Relaxed structures from a DFT study of an O vacancy near the interface of amorphous ZrO2 on amorphous Al2O3

They can include metastable forms and reference structures, such as a clean host or a free molecule. Learned potentials proposed many of the starting structures, and made any amorphous part.

A periodic cell (Al52O157Zr40, charge +2), relaxed in HSE06:
249
Lattice="11 0 0 0 11 0 0 0 23.5601" pbc="T T T"
O 0.675 4.489 0.189
Al 3.199 7.144 0.161
Zr 10.995 6.523 0.312
Zr 4.567 2.199 0.405
O 7.133 7.321 0.434
Zr 1.068 9.482 0.41
O 9.544 3.086 0.539
O 3.685 5.411 0.55
O 2.282 0.142 0.612
Zr 8.081 1.77 0.787
O 8.832 10.9 0.902
O 10.06 8.264 1.137
Zr 8.035 8.969 1.051
Zr 4.489 9.971 1.106
O 1.665 7.56 1.279
O 4.368 7.764 1.449
O 7.363 5.024 1.601
O 0.833 1.937 1.681
O 6.361 9.926 1.765
Zr 5.283 5.749 1.918
O 4.349 1.028 1.984
O 4.951 3.627 1.994
O 10.159 5.781 2.128
Zr 10.997 3.778 2.216
O 0.715 9.859 2.395
O 6.997 1.514 2.538
O 3.295 9.838 2.736
Zr 2.077 0.591 2.78
O 1.575 4.332 3.145
Zr 10.566 8.19 3.136
O 8.466 9.043 3.118
Zr 2.95 7.917 3.335
Zr 8.271 5.342 3.389
O 3.886 6.109 3.388
O 6.622 6.698 3.384
Zr 5.211 2.347 3.562
O 9.481 3.614 3.608
Zr 7.337 10.77 3.675
O 1.167 7.197 3.935
O 9.092 0.751 4.142
O 3.33 1.553 4.12
O 6.938 3.883 4.193
O 9.341 6.986 4.378
O 1.003 0.744 4.487
O 5.969 9.484 4.481
O 4.449 3.837 4.718
Zr 2.723 4.901 4.662
Zr 7.427 7.917 4.882
O 6.543 1.346 5.048
Zr 8.37 2.5 5.002
O 10.801 9.007 5.039
O 3.43 8.327 5.236
Zr 10.392 10.903 5.527
O 8.343 9.796 5.597
O 1.841 3.353 5.688
O 7.516 5.956 5.688
Zr 2.379 1.377 5.993
Zr 5.869 4.689 6.009
O 1.632 5.908 6.121
Zr 10.932 7.152 6.06
Zr 4.776 9.423 6.219
O 4.183 0.391 6.325
O 10.002 1.928 6.287
O 10.238 5.19 6.313
O 4.179 5.835 6.435
O 7.751 3.48 6.673
O 6.532 8.301 6.675
O 1.306 10.873 6.787
O 4.938 3.221 7.233
Zr 0.771 4.122 7.232
O 1.129 8.082 7.432
Zr 8.527 5.261 7.519
Zr 5.735 1.379 7.591
Zr 2.914 6.892 7.617
O 9.387 7.338 7.611
Zr 7.828 9.708 7.576
O 9.924 10.46 7.564
O 7.771 0.813 7.721
O 1.598 2.318 7.948
O 6.468 5.266 7.982
O 3.787 8.712 8.002
O 5.838 10.313 7.966
Zr 9.568 1.603 8.284
O 10.056 3.72 8.419
Zr 0.757 9.879 8.447
O 1.601 5.463 8.512
O 4.003 0.976 8.904
Zr 5.161 4.205 9.072
O 6.172 2.39 9.319
O 4.139 6.057 9.434
O 0.008 0.71 9.536
O 8.678 5.596 9.538
O 8.415 9.278 9.48
Zr 4.338 10.038 9.587
Zr 2.306 1.801 9.802
O 3.272 3.641 9.751
O 2.209 10.41 9.829
Zr 9.508 7.458 9.897
O 0.105 8.701 10.027
O 8.999 2.195 10.137
O 5.812 8.528 10.188
O 2.342 7.41 10.333
Zr 2.208 5.349 10.45
Zr 9.69 4.077 10.6
O 0.906 3.757 10.673
O 5.852 10.976 10.724
O 5.648 4.041 11.108
O 10.7 6.074 11.098
Zr 4.517 7.285 11.076
Zr 7.334 9.65 11.174
Zr 5.689 1.901 11.268
Zr 10.233 0.886 11.488
O 3.758 1.649 11.496
Zr 1.594 8.973 11.543
O 3.708 9.133 11.468
O 8.513 7.867 11.57
O 1.347 1.484 11.768
O 8.264 0.381 11.949
O 8.323 4.493 12.106
O 10.235 2.784 12.249
Al 6.61 4.881 12.24
O 3.312 5.874 12.179
O 6.23 6.599 12.168
O 10.98 10.115 12.292
Al 0.938 3.206 12.4
Al 2.794 1.239 12.945
Al 10.857 6.287 12.862
O 1.214 7.452 13.04
O 6.486 2.087 13.089
Al 7.634 7.358 13.08
O 7.05 9.104 13.132
O 0.752 4.797 13.296
O 2.139 10.495 13.352
Al 8.152 1.376 13.546
O 2.209 2.856 13.664
O 9.199 6.339 13.682
Al 2.797 6.572 13.749
O 9.931 0.807 13.842
O 4.271 0.639 13.886
O 6.744 4.727 13.994
Al 8.506 4.578 14.062
O 3.605 8.188 14.068
Al 0.373 10.675 14.06
Al 3.606 9.983 14.315
O 8.746 2.866 14.464
O 4.46 5.969 14.607
O 7.179 0.436 14.74
Al 5.639 1.455 14.678
Al 6.969 9.689 14.791
Al 1.572 4.028 14.907
O 6.852 7.337 14.866
Al 10.288 2.101 15.136
Al 5.016 7.62 15.063
O 0.901 1.109 15.246
Al 5.497 4.738 15.193
O 2.112 5.769 15.309
O 5.134 3.048 15.396
O 5.282 9.49 15.361
O 10.842 9.623 15.384
O 10.904 3.811 15.578
O 8.3 9.146 15.819
O 2.989 10.503 15.885
O 8.487 5.26 15.951
Al 8.255 7.298 16.066
Al 2.238 1.101 16.394
O 9.609 1.201 16.506
O 2.29 2.975 16.499
O 10.048 7.073 16.468
Al 9.331 10.414 16.534
O 5.317 0.98 16.58
Al 10.275 5.199 16.618
Al 0.089 8.49 16.68
Al 2.733 6.526 16.827
O 4.33 7.432 16.76
O 5.855 4.92 16.994
Al 4.428 10.525 16.951
Al 5.423 2.646 17.144
O 7.224 2.865 17.389
Al 7.638 4.641 17.41
O 1.652 7.913 17.413
O 0.792 5.394 17.586
O 7.31 7.25 17.619
Al 8.42 1.637 17.69
O 10.369 9.723 17.827
O 7.952 10.953 17.788
Al 1.997 4.059 17.86
O 3.054 0.505 17.97
Al 5.587 7.766 17.968
O 9.541 4.439 18.126
O 3.255 5.344 18.081
O 5.41 9.549 18.144
O 4.524 3.183 18.596
Al 5.013 5.001 18.655
Al 6.896 10.201 18.926
O 7.475 5.087 19.141
O 1.005 3.593 19.224
Al 1.62 7.892 19.161
O 9.034 2.076 19.258
Al 10.905 5.112 19.297
O 5.35 6.679 19.311
Al 7.86 6.909 19.405
Al 10.603 10.383 19.474
Al 2.639 0.488 19.642
O 0.836 0.633 19.672
Al 8.677 3.826 19.75
O 9.629 6.739 19.697
O 7.585 8.79 19.677
O 0.446 8.905 19.951
O 1.053 6.4 20.096
O 6.608 0.418 20.212
O 3.001 7.918 20.161
O 2.672 2.043 20.405
Al 0.916 2.316 20.419
Al 3.943 3.235 20.463
O 5.247 4.524 20.482
O 9.392 10.841 20.634
Al 8.18 1.286 20.66
O 3.684 10.547 20.69
O 10.095 4.266 20.77
Al 10.7 7.542 20.81
O 7.654 3.042 20.941
Al 2.68 6.295 21.085
Al 5.676 6.098 21.233
O 7.235 6.92 21.158
O 2.882 4.517 21.306
Al 5.221 0.262 21.42
Al 7.201 8.655 21.417
Al 3.916 8.825 21.421
O 4.972 2.221 21.547
O 5.611 9.35 21.634
Al 6.284 3.458 21.863
O 4.264 6.956 21.935
O 0.379 2.439 22.104
O 8.327 1.139 22.405
O 10.977 8.011 22.44
O 8.368 9.27 22.533
Al 9.381 10.739 22.527
Al 10.265 3.866 22.603
O 6.341 5.072 22.615
O 1.879 6.328 22.671
O 9.38 5.516 22.977
O 0.094 10.962 22.98
Al 2.429 4.524 23.119
O 3.065 8.916 23.056
O 4.977 0.303 23.183
O 2.705 2.756 23.421
Al 1.202 1.513 23.506
O 6.486 2.679 23.497
Al 7.703 5.733 23.538

A periodic cell (Al52O157Zr40, charge +2), relaxed in HSE06:
249
Lattice="11 0 0 0 11 0 0 0 23.5601" pbc="T T T"
O 0.629 4.553 0.124
Al 7.618 5.662 0.112
Al 3.277 7.175 0.084
Zr 0.04 6.623 0.203
Zr 4.543 2.187 0.388
O 7.268 7.325 0.417
O 2.323 0.283 0.635
O 9.537 3.098 0.596
O 3.647 5.426 0.556
Zr 1.187 9.614 0.561
Zr 8.072 1.772 0.78
O 8.877 10.942 0.888
O 10.216 8.415 1.023
Zr 8.105 9.004 1.008
Zr 4.558 9.97 1.087
O 1.678 7.629 1.199
O 4.397 7.746 1.456
O 0.836 2.016 1.685
O 7.257 4.978 1.679
O 6.428 9.931 1.745
O 4.409 1.025 1.995
O 4.893 3.61 1.985
Zr 5.188 5.716 1.975
O 10.095 5.867 2.054
Zr 10.97 3.864 2.212
O 7.028 1.527 2.544
O 0.738 9.937 2.474
O 3.259 9.855 2.628
Zr 2.104 0.681 2.807
Zr 10.558 8.162 3.102
O 8.52 9.029 3.077
O 1.541 4.38 3.166
Zr 2.94 7.945 3.302
Zr 8.221 5.35 3.443
O 3.848 6.123 3.42
O 6.592 6.714 3.402
Zr 5.231 2.354 3.566
O 9.478 3.659 3.622
Zr 7.366 10.77 3.664
O 1.171 7.194 3.873
O 9.118 0.749 4.139
O 3.361 1.571 4.143
O 6.916 3.866 4.209
O 9.339 6.982 4.377
O 1.025 0.787 4.513
O 5.984 9.494 4.463
O 4.44 3.865 4.701
Zr 2.698 4.923 4.695
Zr 7.419 7.925 4.877
O 6.566 1.328 5.035
Zr 8.381 2.49 5.006
O 10.809 8.986 5.014
O 3.422 8.402 5.165
Zr 10.418 10.888 5.519
O 8.351 9.785 5.579
O 1.848 3.358 5.705
O 7.51 5.938 5.667
Zr 2.384 1.378 6.036
Zr 5.838 4.692 6.018
O 1.599 5.926 6.137
Zr 10.894 7.155 6.078
Zr 4.77 9.422 6.211
O 4.188 0.386 6.325
O 9.999 1.918 6.289
O 10.216 5.177 6.316
O 4.141 5.846 6.443
O 7.739 3.465 6.675
O 6.525 8.293 6.661
O 1.309 10.856 6.791
O 4.921 3.206 7.224
Zr 0.744 4.108 7.237
Zr 8.508 5.233 7.52
O 1.104 8.075 7.451
Zr 5.73 1.367 7.608
O 9.369 7.329 7.598
Zr 7.826 9.703 7.567
O 9.923 10.448 7.552
O 7.768 0.8 7.726
Zr 2.875 6.881 7.673
O 1.574 2.298 7.951
O 6.444 5.256 7.978
O 3.768 8.707 7.98
O 5.833 10.301 7.962
Zr 9.568 1.58 8.289
O 10.035 3.697 8.42
O 1.561 5.435 8.526
Zr 0.748 9.872 8.466
O 3.989 0.968 8.905
Zr 5.132 4.185 9.073
O 6.16 2.381 9.323
O 4.115 6.034 9.428
O 10.999 0.687 9.548
O 8.669 5.575 9.531
O 8.402 9.258 9.462
Zr 4.319 10.023 9.586
O 3.248 3.623 9.749
Zr 2.276 1.782 9.825
O 2.199 10.407 9.832
Zr 9.499 7.438 9.891
O 0.087 8.691 10.037
O 8.994 2.167 10.14
O 5.785 8.513 10.174
O 2.323 7.394 10.291
Zr 2.173 5.326 10.467
Zr 9.676 4.045 10.601
O 0.897 3.704 10.676
O 5.831 10.962 10.712
O 5.606 4.016 11.107
O 10.701 6.037 11.083
Zr 4.493 7.268 11.07
Zr 7.312 9.634 11.159
Zr 5.648 1.88 11.275
Zr 10.215 0.858 11.514
O 3.717 1.624 11.507
O 8.498 7.843 11.548
O 3.682 9.108 11.459
Zr 1.571 8.944 11.569
O 1.32 1.447 11.792
O 8.242 0.356 11.944
O 8.292 4.454 12.087
O 6.215 6.572 12.13
Al 6.58 4.856 12.225
O 3.28 5.866 12.164
O 10.217 2.764 12.263
O 10.959 10.079 12.312
Al 0.923 3.176 12.418
Al 10.838 6.255 12.851
Al 2.765 1.194 12.971
O 1.182 7.427 13.025
O 6.449 2.043 13.083
Al 7.606 7.336 13.052
O 7.037 9.088 13.101
O 0.757 4.781 13.281
O 2.109 10.45 13.381
Al 8.11 1.328 13.553
O 2.192 2.823 13.684
O 9.176 6.303 13.651
O 9.901 0.762 13.84
Al 2.776 6.534 13.762
O 4.247 0.587 13.878
Al 8.473 4.53 14.034
O 6.709 4.674 13.972
O 3.55 8.155 14.071
Al 0.349 10.632 14.1
Al 3.591 9.944 14.36
O 8.707 2.818 14.46
O 4.449 5.94 14.55
O 7.129 0.398 14.743
Al 5.592 1.403 14.685
O 6.83 7.305 14.803
Al 6.929 9.647 14.775
Al 1.564 3.994 14.932
Al 10.254 2.054 15.133
Al 4.969 7.581 15.061
Al 5.442 4.689 15.153
O 0.867 1.083 15.254
O 2.115 5.732 15.314
O 5.253 9.423 15.325
O 5.069 3.001 15.368
O 10.873 3.767 15.533
O 10.832 9.607 15.468
O 8.286 9.116 15.779
O 8.463 5.222 15.887
O 2.954 10.504 15.909
Al 8.232 7.273 15.99
O 10.015 7.032 16.436
Al 2.151 1.07 16.465
O 9.591 1.131 16.504
O 5.252 0.953 16.605
O 2.239 2.941 16.556
Al 10.253 5.161 16.554
Al 9.315 10.339 16.575
Al 0.065 8.435 16.749
O 4.256 7.374 16.761
O 5.816 4.855 16.947
Al 2.607 6.486 16.919
Al 5.378 2.63 17.124
Al 4.296 10.573 17.075
O 7.197 2.803 17.296
Al 7.607 4.558 17.303
O 0.812 5.381 17.472
O 7.211 7.262 17.489
O 1.598 7.905 17.504
Al 8.384 1.587 17.656
O 7.913 10.91 17.779
Al 1.985 4.054 17.903
Al 5.5 7.779 17.936
O 10.29 9.6 17.927
O 2.948 0.454 18.037
O 9.531 4.412 18.063
O 3.28 5.3 18.123
O 5.334 9.549 18.157
O 4.553 3.146 18.625
Al 5.074 4.961 18.674
Al 6.837 10.192 18.914
O 7.38 5.014 19.021
O 8.965 2.091 19.219
Al 10.9 5.311 19.191
Al 7.731 6.906 19.198
O 0.966 3.758 19.301
O 5.519 6.693 19.335
Al 1.591 8.05 19.304
O 0.619 0.963 19.43
O 9.492 6.646 19.515
Al 10.673 10.484 19.45
Al 8.648 3.83 19.649
O 7.497 8.74 19.619
Al 2.364 0.238 19.696
O 1.199 9.652 19.827
O 1.105 6.448 19.916
O 6.619 0.41 20.218
O 3.094 7.839 20.159
O 2.629 1.924 20.418
Al 0.938 2.398 20.379
Al 3.897 3.163 20.442
O 5.226 4.53 20.506
Al 8.188 1.294 20.645
O 9.423 10.84 20.62
O 3.703 10.519 20.698
O 9.944 4.548 20.787
O 7.671 3.086 20.935
Al 2.575 6.266 20.965
O 7.481 6.847 21.152
O 2.849 4.5 21.284
Al 5.706 6.104 21.25
Al 9.367 6.327 21.284
Al 5.198 0.258 21.391
Al 7.274 8.673 21.374
Al 3.957 8.811 21.406
O 4.961 2.213 21.541
O 5.669 9.314 21.626
Al 6.266 3.462 21.838
O 4.353 6.983 21.994
O 0.314 2.497 22.06
O 10.459 7.402 22.105
O 8.407 1.198 22.387
O 8.381 9.338 22.513
Al 9.443 10.775 22.49
Al 10.221 3.833 22.648
O 6.333 5.083 22.618
O 1.914 6.412 22.615
O 9.193 5.394 22.922
O 0.163 10.961 22.968
Al 2.413 4.57 23.081
O 3.143 8.977 23.082
O 5.011 0.302 23.171
O 2.682 2.804 23.4
Al 1.203 1.593 23.495
O 6.466 2.685 23.486

A periodic cell (Al52O157Zr40, charge +1, net moment 1 μB), relaxed in HSE06:
249
Lattice="11 0 0 0 11 0 0 0 23.5601" pbc="T T T"
Al 1.453 1.813 0.075
O 0.694 4.546 0.197
Zr 10.912 6.58 0.164
Al 3.172 7.243 0.16
Zr 4.712 2.261 0.465
O 7.034 7.223 0.477
Zr 1.052 9.581 0.505
O 2.21 0.274 0.593
O 3.677 5.544 0.603
O 9.639 3.027 0.656
Zr 8.159 1.719 0.813
O 10.037 8.288 1.087
Zr 7.976 8.891 1.091
Zr 4.459 10.018 1.089
O 1.587 7.634 1.283
O 8.59 10.883 1.379
O 4.328 7.842 1.465
O 7.356 4.997 1.612
O 0.968 2.098 1.774
O 6.281 9.831 1.775
Zr 5.319 5.842 1.907
O 4.337 1.069 1.998
O 4.987 3.686 2
O 10.114 5.844 2.123
Zr 10.992 3.9 2.266
O 0.625 9.943 2.45
O 6.927 1.593 2.494
O 3.202 9.884 2.672
Zr 2.079 0.663 2.833
Zr 10.589 8.142 3.095
O 8.46 8.96 3.136
O 1.578 4.445 3.185
Zr 2.95 7.95 3.304
Zr 8.256 5.361 3.397
O 3.924 6.166 3.405
O 6.644 6.739 3.373
Zr 7.412 10.814 3.501
Zr 5.226 2.394 3.597
O 9.493 3.659 3.651
O 1.197 7.185 3.943
O 9.104 0.77 4.145
O 3.348 1.592 4.157
O 6.941 3.911 4.217
O 9.378 6.984 4.405
O 1.01 0.802 4.524
O 6.046 9.568 4.472
O 4.455 3.898 4.731
Zr 2.74 4.982 4.687
Zr 7.463 7.972 4.878
O 6.562 1.386 5.009
Zr 8.372 2.515 5.023
O 10.85 9.004 5.012
O 3.462 8.431 5.161
Zr 10.408 10.886 5.519
O 8.431 9.762 5.623
O 1.87 3.398 5.7
O 7.515 5.989 5.699
Zr 2.387 1.414 6.027
Zr 5.865 4.74 6.025
Zr 10.942 7.166 6.053
O 1.639 5.941 6.168
Zr 4.806 9.463 6.18
O 4.199 0.429 6.336
O 10.017 1.94 6.285
O 10.247 5.197 6.319
O 4.178 5.893 6.466
O 7.748 3.496 6.689
O 6.539 8.339 6.665
O 1.325 10.878 6.79
O 4.928 3.241 7.235
Zr 0.776 4.137 7.235
Zr 8.533 5.27 7.517
O 1.132 8.096 7.45
Zr 5.744 1.397 7.582
O 9.403 7.333 7.624
Zr 7.84 9.731 7.566
O 9.942 10.481 7.571
O 7.784 0.833 7.687
Zr 2.901 6.91 7.698
O 1.611 2.325 7.948
O 6.465 5.279 8
O 3.796 8.735 7.982
O 5.848 10.34 7.967
Zr 9.585 1.609 8.269
O 10.057 3.719 8.419
Zr 0.77 9.89 8.446
O 1.597 5.443 8.547
O 4.016 0.994 8.925
Zr 5.151 4.207 9.071
O 6.185 2.402 9.308
O 4.138 6.041 9.449
O 0.032 0.728 9.531
O 8.676 5.587 9.536
O 8.423 9.272 9.464
Zr 4.338 10.038 9.576
Zr 2.287 1.789 9.818
O 3.269 3.629 9.799
O 2.219 10.415 9.825
Zr 9.52 7.448 9.876
O 0.105 8.706 10.024
O 8.998 2.179 10.125
O 5.802 8.521 10.176
O 2.338 7.402 10.267
Zr 2.183 5.332 10.487
Zr 9.679 4.059 10.591
O 0.893 3.712 10.653
O 5.856 10.961 10.715
O 5.622 4.025 11.113
O 10.717 6.058 11.069
Zr 4.513 7.275 11.079
Zr 7.333 9.625 11.149
Zr 5.645 1.886 11.232
Zr 10.224 0.871 11.474
O 3.734 1.578 11.518
O 8.516 7.838 11.547
Zr 1.581 8.942 11.538
O 3.688 9.108 11.471
O 1.323 1.443 11.775
O 8.259 0.35 11.92
O 8.305 4.458 12.089
O 6.229 6.576 12.145
O 10.219 2.76 12.248
Al 6.599 4.857 12.235
O 3.288 5.924 12.19
O 10.972 10.097 12.277
Al 0.92 3.187 12.39
Al 10.843 6.272 12.842
Al 2.753 1.218 12.969
O 6.449 2.03 13.049
O 1.186 7.457 13.014
Al 7.631 7.32 13.061
O 7.06 9.065 13.098
O 0.748 4.793 13.235
O 2.099 10.461 13.421
Al 8.126 1.334 13.517
O 2.209 2.864 13.603
O 9.18 6.299 13.653
O 9.886 0.773 13.824
Al 2.777 6.574 13.799
O 4.196 0.616 13.967
O 6.734 4.718 13.987
Al 0.322 10.646 14.047
Al 8.493 4.548 14.066
O 3.56 8.188 14.158
O 8.697 2.825 14.44
Al 3.517 9.967 14.418
Al 5.632 1.417 14.635
O 4.446 5.928 14.589
O 7.146 0.379 14.696
Al 6.983 9.621 14.751
Al 1.583 4.022 14.905
O 6.829 7.338 14.865
Al 10.259 2.092 15.102
Al 4.958 7.549 15.148
O 0.883 1.097 15.166
Al 5.485 4.71 15.194
O 2.05 5.77 15.279
O 5.296 9.468 15.341
O 5.201 2.998 15.365
O 10.804 9.611 15.383
O 10.875 3.796 15.51
O 8.269 9.129 15.836
O 8.464 5.214 15.959
Al 8.215 7.279 16.085
O 3.06 10.544 16.1
O 2.4 3.025 16.236
Al 2.216 1.175 16.301
O 9.992 7.072 16.391
O 9.602 1.178 16.48
Al 9.328 10.392 16.516
O 5.354 0.934 16.612
Al 10.258 5.181 16.589
Al 0.055 8.452 16.682
O 4.361 7.407 16.819
Al 4.694 10.36 16.802
O 5.857 4.843 17.006
Al 2.295 6.263 17.013
Al 5.497 2.61 17.096
O 7.255 2.826 17.396
Al 7.646 4.603 17.439
O 1.634 7.962 17.386
O 0.731 5.527 17.5
O 7.3 7.178 17.646
Al 8.445 1.601 17.697
O 10.36 9.72 17.812
O 7.95 10.926 17.79
O 2.569 1.321 18.019
Al 2.611 3.29 17.983
Al 5.588 7.709 18.009
O 9.619 4.334 18.108
O 3.202 5.15 18.069
O 5.472 9.52 18.166
O 4.435 3.102 18.452
Al 4.906 4.958 18.608
Al 1.943 8.746 18.954
Al 6.943 10.186 18.984
O 1.193 3.498 19.062
Al 0.173 4.984 19.12
O 7.544 5.01 19.175
O 9.018 2.018 19.274
O 5.313 6.599 19.328
Al 7.874 6.839 19.428
Al 10.59 10.391 19.45
Al 2.467 0.571 19.63
O 9.606 6.666 19.579
Al 8.812 3.791 19.739
O 7.528 8.72 19.712
O 0.664 0.727 19.839
O 0.469 8.932 19.92
O 1.044 6.198 20.14
O 2.939 7.975 20.147
O 6.599 0.441 20.243
O 5.194 4.432 20.418
Al 0.785 2.465 20.482
Al 10.809 7.413 20.541
O 9.233 10.712 20.489
O 2.59 2.08 20.573
O 3.653 10.636 20.645
Al 8.176 1.281 20.695
O 10.351 3.941 20.729
Al 3.83 3.266 20.752
O 7.784 3.053 21.018
Al 2.577 6.365 21.031
Al 5.587 6.053 21.186
O 7.181 6.847 21.183
Al 5.184 0.272 21.416
O 2.869 4.603 21.424
Al 7.107 8.579 21.435
Al 3.862 8.868 21.4
O 4.992 2.235 21.615
O 5.555 9.366 21.598
Al 6.338 3.433 21.836
O 4.222 6.989 21.898
O 10.629 7.764 22.215
Al 9.359 10.516 22.249
O 0.449 2.37 22.279
O 8.461 1.013 22.447
O 6.236 5.024 22.601
O 8.185 9.273 22.609
Al 10.306 3.783 22.681
O 1.858 6.462 22.687
O 10.922 10.582 22.901
O 9.31 5.338 22.952
O 3.066 8.999 23.064
O 5.003 0.331 23.192
Al 2.45 4.677 23.195
O 6.612 2.66 23.469
O 2.869 2.929 23.487
Al 7.647 5.649 23.512

A periodic cell (Al52O157Zr40, charge +1, net moment 1 μB), relaxed in HSE06:
249
Lattice="11 0 0 0 11 0 0 0 23.5601" pbc="T T T"
Al 3.2 7.123 0.131
O 0.66 4.488 0.158
Zr 10.98 6.532 0.224
Zr 4.551 2.209 0.426
O 7.119 7.32 0.413
Zr 1.043 9.462 0.414
O 9.553 3.072 0.534
O 3.681 5.39 0.545
O 2.233 0.14 0.591
Zr 8.061 1.784 0.804
O 10.064 8.283 1.091
Zr 8.027 8.951 1.068
Zr 4.452 9.958 1.078
O 1.63 7.549 1.27
O 8.589 10.948 1.33
O 4.337 7.737 1.445
O 7.359 5.023 1.604
O 0.819 1.946 1.688
O 6.287 9.833 1.757
Zr 5.27 5.731 1.911
O 4.293 1.03 1.987
O 4.932 3.63 2.014
O 10.184 5.838 2.123
Zr 10.977 3.803 2.192
O 0.701 9.828 2.393
O 6.907 1.583 2.534
O 3.269 9.831 2.709
Zr 2.05 0.579 2.772
O 1.561 4.317 3.138
Zr 10.591 8.086 3.095
O 8.462 8.964 3.122
Zr 2.956 7.903 3.3
Zr 8.242 5.344 3.41
O 3.892 6.095 3.393
O 6.617 6.701 3.384
Zr 7.391 10.798 3.502
Zr 5.175 2.344 3.593
O 9.459 3.611 3.581
O 1.207 7.125 3.928
O 3.296 1.551 4.122
O 9.082 0.739 4.152
O 6.927 3.905 4.215
O 9.357 6.958 4.391
O 0.983 0.726 4.482
O 6.035 9.555 4.467
Zr 2.688 4.92 4.647
O 4.422 3.852 4.736
Zr 7.441 7.95 4.865
O 6.54 1.375 5.042
Zr 8.355 2.491 5.01
O 10.851 8.967 4.994
O 3.465 8.365 5.178
Zr 10.386 10.852 5.522
O 8.43 9.726 5.631
O 1.825 3.359 5.686
O 7.513 5.973 5.699
Zr 2.353 1.377 5.984
Zr 5.854 4.717 6.013
O 1.634 5.911 6.147
Zr 10.931 7.149 6.068
Zr 4.792 9.451 6.173
O 4.175 0.417 6.321
O 10 1.908 6.281
O 10.241 5.179 6.314
O 4.184 5.869 6.457
O 7.755 3.481 6.682
O 6.523 8.323 6.656
O 1.3 10.858 6.782
O 4.938 3.236 7.238
Zr 0.774 4.125 7.241
O 1.132 8.084 7.441
Zr 8.527 5.257 7.517
Zr 5.74 1.389 7.573
Zr 2.916 6.9 7.649
O 9.408 7.32 7.628
Zr 7.83 9.71 7.572
O 9.933 10.457 7.581
O 7.778 0.813 7.706
O 1.599 2.314 7.949
O 6.469 5.271 7.991
O 3.79 8.727 7.979
O 5.837 10.329 7.954
Zr 9.579 1.596 8.273
O 10.061 3.713 8.422
O 1.597 5.461 8.531
Zr 0.765 9.876 8.453
O 4.009 0.981 8.909
Zr 5.165 4.204 9.076
O 6.178 2.389 9.314
O 4.144 6.053 9.448
O 0.023 0.714 9.54
O 8.676 5.586 9.542
O 8.41 9.262 9.475
Zr 4.342 10.034 9.569
Zr 2.308 1.795 9.804
O 3.273 3.639 9.761
O 2.217 10.411 9.828
Zr 9.512 7.448 9.899
O 0.105 8.701 10.035
O 9.003 2.186 10.134
O 5.808 8.522 10.182
O 2.346 7.412 10.316
Zr 2.208 5.344 10.463
Zr 9.687 4.067 10.601
O 0.906 3.752 10.679
O 5.857 10.968 10.718
O 5.647 4.03 11.114
O 10.7 6.069 11.1
Zr 4.516 7.287 11.087
Zr 7.333 9.639 11.172
Zr 5.689 1.892 11.261
Zr 10.24 0.882 11.486
O 3.762 1.641 11.506
O 3.706 9.131 11.467
O 8.512 7.86 11.574
Zr 1.595 8.965 11.551
O 1.351 1.48 11.773
O 8.272 0.366 11.944
O 8.321 4.48 12.109
Al 6.609 4.869 12.247
O 3.3 5.888 12.187
O 6.231 6.586 12.163
O 10.234 2.776 12.25
O 10.988 10.115 12.294
Al 0.936 3.202 12.407
Al 10.85 6.285 12.864
Al 2.796 1.238 12.956
O 1.204 7.454 13.035
O 6.487 2.074 13.083
Al 7.623 7.348 13.085
O 7.032 9.09 13.125
O 0.747 4.797 13.294
O 2.137 10.497 13.374
Al 8.155 1.361 13.54
O 2.206 2.858 13.667
O 9.19 6.331 13.68
O 9.932 0.805 13.843
Al 2.797 6.574 13.775
O 4.266 0.639 13.908
O 6.74 4.721 14.001
Al 8.502 4.573 14.076
O 3.589 8.193 14.084
Al 0.371 10.674 14.07
Al 3.597 9.982 14.352
O 8.737 2.856 14.462
O 4.46 5.966 14.594
O 7.183 0.409 14.719
Al 5.65 1.448 14.681
Al 6.945 9.663 14.79
Al 1.569 4.041 14.916
O 6.83 7.338 14.879
Al 10.279 2.103 15.142
Al 4.974 7.609 15.109
Al 5.489 4.741 15.202
O 0.893 1.115 15.256
O 2.105 5.782 15.315
O 5.128 3.045 15.396
O 5.265 9.482 15.378
O 10.82 9.619 15.379
O 10.889 3.816 15.571
O 8.283 9.134 15.815
O 2.982 10.518 15.921
O 8.481 5.258 15.956
Al 8.235 7.293 16.082
Al 2.252 1.148 16.381
O 9.587 1.198 16.506
O 2.286 3.013 16.461
O 10.033 7.067 16.462
Al 9.308 10.412 16.51
O 5.382 0.97 16.559
Al 10.284 5.206 16.628
Al 0.068 8.482 16.688
O 4.277 7.408 16.796
Al 2.592 6.501 16.933
O 5.859 4.93 16.997
Al 4.429 10.569 16.978
Al 5.427 2.636 17.141
O 7.225 2.872 17.366
Al 7.639 4.641 17.416
O 1.631 7.976 17.412
O 0.846 5.412 17.544
O 7.293 7.262 17.64
Al 8.392 1.626 17.689
O 10.332 9.721 17.803
O 7.931 10.942 17.79
O 3.146 0.703 17.928
Al 2.008 4.044 17.864
Al 5.553 7.757 17.982
O 9.566 4.451 18.132
O 3.264 5.304 18.111
O 5.398 9.552 18.162
O 4.558 3.172 18.599
Al 5.01 4.992 18.659
Al 1.952 8.706 19.013
Al 6.891 10.194 18.951
O 7.483 5.082 19.148
O 0.996 3.581 19.201
O 8.963 2.084 19.263
Al 10.921 5.122 19.327
O 5.336 6.67 19.33
Al 7.879 6.919 19.424
Al 10.599 10.414 19.409
Al 2.621 0.416 19.568
O 0.791 0.691 19.602
O 9.638 6.759 19.67
O 7.575 8.794 19.723
Al 8.672 3.827 19.765
O 0.47 8.979 19.933
O 6.6 0.418 20.24
O 1.009 6.255 20.2
O 2.956 7.915 20.181
O 2.681 1.992 20.377
Al 0.944 2.317 20.406
Al 3.936 3.207 20.452
O 5.259 4.504 20.489
O 9.365 10.852 20.548
Al 8.143 1.309 20.692
Al 10.853 7.52 20.681
O 3.696 10.546 20.708
O 10.084 4.229 20.775
O 7.677 3.049 21.016
Al 2.6 6.284 21.017
Al 5.649 6.096 21.233
O 7.227 6.904 21.174
O 2.89 4.496 21.299
Al 5.201 0.269 21.437
Al 3.913 8.807 21.432
Al 7.193 8.635 21.465
O 4.967 2.216 21.551
O 5.608 9.34 21.682
Al 6.257 3.47 21.869
O 4.244 6.954 21.934
O 0.379 2.408 22.092
Al 9.44 10.68 22.319
O 10.97 8.011 22.363
O 8.365 1.052 22.454
Al 10.256 3.849 22.588
O 6.302 5.076 22.636
O 8.362 9.315 22.574
O 1.887 6.322 22.671
O 9.354 5.492 22.98
O 0.005 10.946 23.038
Al 2.426 4.523 23.095
O 3.056 8.913 23.068
O 4.97 0.319 23.199
O 2.691 2.754 23.426
Al 1.187 1.528 23.515
O 6.471 2.675 23.495
Al 7.684 5.726 23.534
